Relaxed structures from a DFT study of N2O adsorbed on bare W(110)

They can include metastable forms and reference structures, such as a clean host or a free molecule. Learned potentials proposed many of the starting structures, and made any amorphous part.

A slab (N2OW64), relaxed in r2SCAN+rVV10 with the first 32 atoms held:
67
Lattice="10.9511 0 0 -3.6504 10.3248 0 0 0 24" pbc="T T F"
W 0.913 1.291 5
W 3.65 1.291 5
W 6.388 1.291 5
W 9.126 1.291 5
W 0 3.872 5
W 2.738 3.872 5
W 5.476 3.872 5
W 8.213 3.872 5
W -0.913 6.453 5
W 1.825 6.453 5
W 4.563 6.453 5
W 7.301 6.453 5
W -1.825 9.034 5
W 0.913 9.034 5
W 3.65 9.034 5
W 6.388 9.034 5
W 0 0 7.235
W 2.738 0 7.235
W 5.476 0 7.235
W 8.213 0 7.235
W -0.913 2.581 7.235
W 1.825 2.581 7.235
W 4.563 2.581 7.235
W 7.301 2.581 7.235
W -1.825 5.162 7.235
W 0.913 5.162 7.235
W 3.65 5.162 7.235
W 6.388 5.162 7.235
W -2.738 7.744 7.235
W 0 7.744 7.235
W 2.738 7.744 7.235
W 5.476 7.744 7.235
W 2.722 3.837 9.434
W 0.912 1.29 9.477
W 3.659 1.272 9.471
W 6.397 1.292 9.481
W 9.126 1.32 9.452
W -0.011 3.879 9.48
W 5.461 3.882 9.493
W 8.195 3.889 9.482
W 1.836 6.439 9.494
W -0.911 6.456 9.476
W 4.557 6.457 9.5
W 7.293 6.463 9.486
W -1.815 9.029 9.474
W 0.933 9.02 9.486
W 3.666 9.034 9.507
W 6.394 9.067 9.452
W 0.01 0.023 11.604
W 5.411 0.028 11.64
W 4.559 2.531 11.639
W 1.815 2.572 11.611
W 7.288 2.598 11.639
W 10.017 2.586 11.634
W 0.848 5.148 11.631
W 9.099 5.173 11.647
W 0.048 7.724 11.65
W -2.722 7.762 11.62
W -0.906 10.308 11.642
W 8.215 0.052 11.686
W 3.583 5.018 11.665
W 6.371 5.165 11.727
W 5.57 7.825 11.693
W 2.736 7.716 11.803
N 5.049 6.24 12.892
O 4.201 8.866 12.879
N 3.666 6.331 13.117

A slab (N2OW64), relaxed in r2SCAN+rVV10 with the first 32 atoms held:
67
Lattice="10.9511 0 0 -3.6504 10.3248 0 0 0 24" pbc="T T F"
W 0.913 1.291 5
W 3.65 1.291 5
W 6.388 1.291 5
W 9.126 1.291 5
W 0 3.872 5
W 2.738 3.872 5
W 5.476 3.872 5
W 8.213 3.872 5
W -0.913 6.453 5
W 1.825 6.453 5
W 4.563 6.453 5
W 7.301 6.453 5
W -1.825 9.034 5
W 0.913 9.034 5
W 3.65 9.034 5
W 6.388 9.034 5
W 0 0 7.235
W 2.738 0 7.235
W 5.476 0 7.235
W 8.213 0 7.235
W -0.913 2.581 7.235
W 1.825 2.581 7.235
W 4.563 2.581 7.235
W 7.301 2.581 7.235
W -1.825 5.162 7.235
W 0.913 5.162 7.235
W 3.65 5.162 7.235
W 6.388 5.162 7.235
W -2.738 7.744 7.235
W 0 7.744 7.235
W 2.738 7.744 7.235
W 5.476 7.744 7.235
W 0.916 1.292 9.483
W 3.652 1.284 9.464
W 6.38 1.286 9.478
W 9.127 1.292 9.479
W 0.005 3.88 9.485
W 2.747 3.863 9.477
W 5.475 3.869 9.491
W 8.218 3.87 9.477
W 4.565 6.448 9.495
W -0.916 6.455 9.471
W 1.827 6.456 9.492
W 7.3 6.455 9.478
W -1.822 9.033 9.477
W 0.914 9.032 9.478
W 3.662 9.028 9.485
W 6.405 9.041 9.454
W 2.749 0.008 11.636
W 5.475 0.014 11.634
W 8.213 0.002 11.619
W 7.38 2.524 11.633
W -0.899 2.573 11.646
W 1.835 2.583 11.619
W 0.89 5.159 11.633
W 9.113 5.151 11.646
W -0.055 7.738 11.645
W 8.207 7.713 11.644
W 7.303 10.297 11.623
W 4.571 2.612 11.7
W 6.453 5.093 11.686
W 3.603 5.196 11.741
W 5.468 7.711 11.701
W 2.636 7.774 11.705
O 5.026 4.215 12.873
N 4.216 7.008 13.02
N 3.107 6.495 13.417

A slab (N2OW64), relaxed in rev-vdW-DF2 with the first 32 atoms held:
67
Lattice="10.9873 0 0 -3.6624 10.3589 0 0 0 24.0792" pbc="T T F"
W 0.916 1.295 5.016
W 3.662 1.295 5.016
W 6.409 1.295 5.016
W 9.156 1.295 5.016
W 0 3.885 5.016
W 2.747 3.885 5.016
W 5.494 3.885 5.016
W 8.24 3.885 5.016
W -0.916 6.474 5.016
W 1.831 6.474 5.016
W 4.578 6.474 5.016
W 7.325 6.474 5.016
W -1.831 9.064 5.016
W 0.916 9.064 5.016
W 3.662 9.064 5.016
W 6.409 9.064 5.016
W 0 0 7.259
W 2.747 0 7.259
W 5.494 0 7.259
W 8.24 0 7.259
W -0.916 2.59 7.259
W 1.831 2.59 7.259
W 4.578 2.59 7.259
W 7.325 2.59 7.259
W -1.831 5.179 7.259
W 0.916 5.179 7.259
W 3.662 5.179 7.259
W 6.409 5.179 7.259
W -2.747 7.77 7.259
W 0 7.77 7.259
W 2.747 7.77 7.259
W 5.494 7.77 7.259
W 0.903 1.27 9.474
W 3.643 1.305 9.524
W 6.387 1.309 9.51
W 9.139 1.299 9.507
W 0.02 3.87 9.53
W 2.744 3.887 9.514
W 5.48 3.893 9.518
W 8.243 3.882 9.501
W -0.898 6.463 9.503
W 1.846 6.471 9.524
W 4.6 6.515 9.459
W 7.337 6.473 9.502
W -1.824 9.05 9.501
W 0.918 9.065 9.502
W 3.658 9.077 9.506
W 6.412 9.068 9.506
W 7.309 10.322 11.638
W 5.48 0.024 11.679
W 7.296 2.603 11.673
W 10.008 2.567 11.672
W -1.794 5.171 11.671
W 0.904 5.186 11.745
W 6.452 5.199 11.655
W 3.768 5.302 11.668
W -2.736 7.75 11.676
W 0.013 7.762 11.678
W 2.753 7.803 11.672
W 5.5 7.788 11.662
W -0.917 10.292 11.665
W 4.56 10.355 11.677
W 1.728 2.442 11.759
W 4.542 2.592 11.756
N 3.31 3.799 12.982
N 1.95 3.974 13.216
O 1.357 2.738 13.708

A slab (N2OW64), relaxed in vdW-DF2 with the first 32 atoms held:
67
Lattice="11.2424 0 0 -3.7475 10.5994 0 0 0 24.6384" pbc="T T F"
W 0.937 1.325 5.133
W 3.747 1.325 5.133
W 6.558 1.325 5.133
W 9.369 1.325 5.133
W 0 3.975 5.133
W 2.811 3.975 5.133
W 5.622 3.975 5.133
W 8.431 3.975 5.133
W -0.937 6.625 5.133
W 1.873 6.625 5.133
W 4.684 6.625 5.133
W 7.495 6.625 5.133
W -1.874 9.274 5.133
W 0.937 9.274 5.133
W 3.747 9.274 5.133
W 6.558 9.274 5.133
W 0 0 7.427
W 2.811 0 7.427
W 5.622 0 7.427
W 8.431 0 7.427
W -0.937 2.65 7.427
W 1.873 2.65 7.427
W 4.684 2.65 7.427
W 7.495 2.65 7.427
W -1.874 5.299 7.427
W 0.937 5.299 7.427
W 3.747 5.299 7.427
W 6.558 5.299 7.427
W -2.811 7.95 7.427
W 0 7.95 7.427
W 2.811 7.95 7.427
W 5.622 7.95 7.427
W 0.926 1.301 9.716
W 3.743 1.33 9.744
W 6.553 1.336 9.725
W 9.365 1.321 9.739
W 2.818 3.967 9.73
W 5.613 3.982 9.747
W 8.426 3.98 9.714
W -0.927 6.611 9.73
W 1.888 6.615 9.746
W 4.7 6.64 9.704
W 7.505 6.621 9.732
W -1.872 9.262 9.734
W 0.942 9.27 9.721
W 3.746 9.281 9.731
W 6.568 9.266 9.727
W 0.016 3.958 9.767
W 6.599 5.327 11.938
W 2.832 7.985 11.935
W 5.64 7.955 11.933
W -0.862 10.497 11.927
W 4.665 10.589 11.929
W 5.623 0.008 11.959
W 1.865 2.483 12.004
W 4.717 2.625 12.002
W 7.484 2.661 11.953
W 10.18 2.7 11.96
W -1.868 5.296 11.962
W 0.9 5.321 12.004
W 3.801 5.381 11.952
W 0.026 7.918 11.96
W -2.803 7.967 11.958
W -3.72 10.586 12.004
O 0.274 1.733 13.183
N 3.315 3.553 13.3
N 2.281 4.408 13.297

A slab (N2OW64), relaxed in rev-vdW-DF2 with the first 32 atoms held:
67
Lattice="10.9873 0 0 -3.6624 10.3589 0 0 0 24.0792" pbc="T T F"
W 0.916 1.295 5.016
W 3.662 1.295 5.016
W 6.409 1.295 5.016
W 9.156 1.295 5.016
W 0 3.885 5.016
W 2.747 3.885 5.016
W 5.494 3.885 5.016
W 8.24 3.885 5.016
W -0.916 6.474 5.016
W 1.831 6.474 5.016
W 4.578 6.474 5.016
W 7.325 6.474 5.016
W -1.831 9.064 5.016
W 0.916 9.064 5.016
W 3.662 9.064 5.016
W 6.409 9.064 5.016
W 0 0 7.259
W 2.747 0 7.259
W 5.494 0 7.259
W 8.24 0 7.259
W -0.916 2.59 7.259
W 1.831 2.59 7.259
W 4.578 2.59 7.259
W 7.325 2.59 7.259
W -1.831 5.179 7.259
W 0.916 5.179 7.259
W 3.662 5.179 7.259
W 6.409 5.179 7.259
W -2.747 7.77 7.259
W 0 7.77 7.259
W 2.747 7.77 7.259
W 5.494 7.77 7.259
W 0.918 1.293 9.512
W 3.667 1.29 9.506
W 6.412 1.29 9.504
W 9.153 1.298 9.51
W 0.005 3.877 9.496
W 2.731 3.87 9.488
W 5.489 3.886 9.518
W 8.244 3.886 9.503
W -0.908 6.469 9.507
W 1.845 6.466 9.54
W 4.578 6.479 9.512
W 7.319 6.483 9.516
W -1.834 9.066 9.494
W 0.924 9.058 9.514
W 3.677 9.058 9.51
W 6.417 9.077 9.482
W 2.744 0.003 11.672
W 8.24 0.015 11.667
W 4.589 2.542 11.671
W -0.895 2.599 11.668
W 1.843 2.615 11.665
W 7.337 2.576 11.679
W 3.705 5.08 11.685
W 6.483 5.138 11.721
W -1.826 5.175 11.661
W 0.93 5.181 11.734
W -2.717 7.771 11.662
W -0.065 7.818 11.684
W 5.494 7.81 11.685
W 7.319 10.342 11.661
W 1.84 10.354 11.669
W 2.716 7.782 11.79
O 1.22 6.844 12.905
N 5.183 6.044 13.009
N 4.084 6.808 13.049

A slab (N2OW64), relaxed in vdW-DF2 with the first 32 atoms held:
67
Lattice="11.2424 0 0 -3.7475 10.5994 0 0 0 24.6384" pbc="T T F"
W 0.937 1.325 5.133
W 3.747 1.325 5.133
W 6.558 1.325 5.133
W 9.369 1.325 5.133
W 0 3.975 5.133
W 2.811 3.975 5.133
W 5.622 3.975 5.133
W 8.431 3.975 5.133
W -0.937 6.625 5.133
W 1.873 6.625 5.133
W 4.684 6.625 5.133
W 7.495 6.625 5.133
W -1.874 9.274 5.133
W 0.937 9.274 5.133
W 3.747 9.274 5.133
W 6.558 9.274 5.133
W 0 0 7.427
W 2.811 0 7.427
W 5.622 0 7.427
W 8.431 0 7.427
W -0.937 2.65 7.427
W 1.873 2.65 7.427
W 4.684 2.65 7.427
W 7.495 2.65 7.427
W -1.874 5.299 7.427
W 0.937 5.299 7.427
W 3.747 5.299 7.427
W 6.558 5.299 7.427
W -2.811 7.95 7.427
W 0 7.95 7.427
W 2.811 7.95 7.427
W 5.622 7.95 7.427
W 0.94 1.322 9.736
W 3.754 1.315 9.73
W 6.56 1.321 9.727
W 9.363 1.332 9.735
W 0.001 3.964 9.719
W 2.784 3.956 9.706
W 5.61 3.98 9.74
W 8.428 3.982 9.729
W -0.929 6.619 9.734
W 4.686 6.631 9.738
W 7.486 6.636 9.744
W -1.87 9.277 9.716
W 0.951 9.263 9.738
W 3.769 9.268 9.733
W 6.58 9.29 9.698
W 1.889 6.615 9.764
W 8.44 0.034 11.933
W 4.684 2.589 11.936
W -0.925 2.66 11.947
W 1.861 2.661 11.941
W 9.364 5.295 11.936
W -2.773 7.963 11.942
W -3.736 10.593 11.935
W -0.933 10.594 11.948
W 1.9 10.573 11.94
W 7.492 2.659 11.951
W 3.766 5.138 11.972
W 0.938 5.272 12.014
W 6.632 5.289 12.005
W -0.067 8.001 11.964
W 5.652 8.051 11.973
W 2.789 7.935 12.073
O 1.242 6.98 13.194
N 5.138 6.043 13.281
N 4.334 7.182 13.351
